Relaxed surfaces of SBi2Se2 (R-3m)

Miller indices refer to the conventional cell with roughly a = 4.1 Å, c = 28.2 Å. A slab's termination, or an adsorbate's site, needn't be the most stable one. Unless it was free, the lattice is the bulk crystal's, which may come from another functional.

A (0001) slab (4 Bi, 2 S and 4 Se atoms), relaxed in r2SCAN+rVV10:
10
Lattice="4.096 0 0 -2.048 3.5472 0 0 0 30.9141" pbc="T T F"
Se 0 0 7.239
Bi 2.048 1.182 8.813
S 0 2.365 10.639
Bi 0 0 12.458
Se 2.048 1.182 14.038
Se 0 2.365 16.876
Bi 0 0 18.457
S 2.048 1.182 20.275
Bi 0 2.365 22.101
Se 0 0 23.675
